Relaxed surfaces of K3Mo2O7 (I4/mmm)

Miller indices refer to the conventional cell with roughly a = 3.9 Å, c = 21.1 Å. A slab's termination, or an adsorbate's site, needn't be the most stable one. Unless it was free, the lattice is the bulk crystal's, which may come from another functional.

A (001) slab (K3Mo2O7), relaxed in r2SCAN+rVV10:
12
Lattice="3.9112 0 0 0 3.9112 0 0 0 23.5268" pbc="T T F"
K 0 0 7.797
O 1.956 1.956 7.95
O 1.956 0 9.82
O 0 1.956 9.82
Mo 1.956 1.956 9.76
K 0 0 11.763
O 1.956 1.956 11.763
O 1.956 0 13.707
O 0 1.956 13.707
Mo 1.956 1.956 13.767
O 1.956 1.956 15.577
K 0 0 15.729
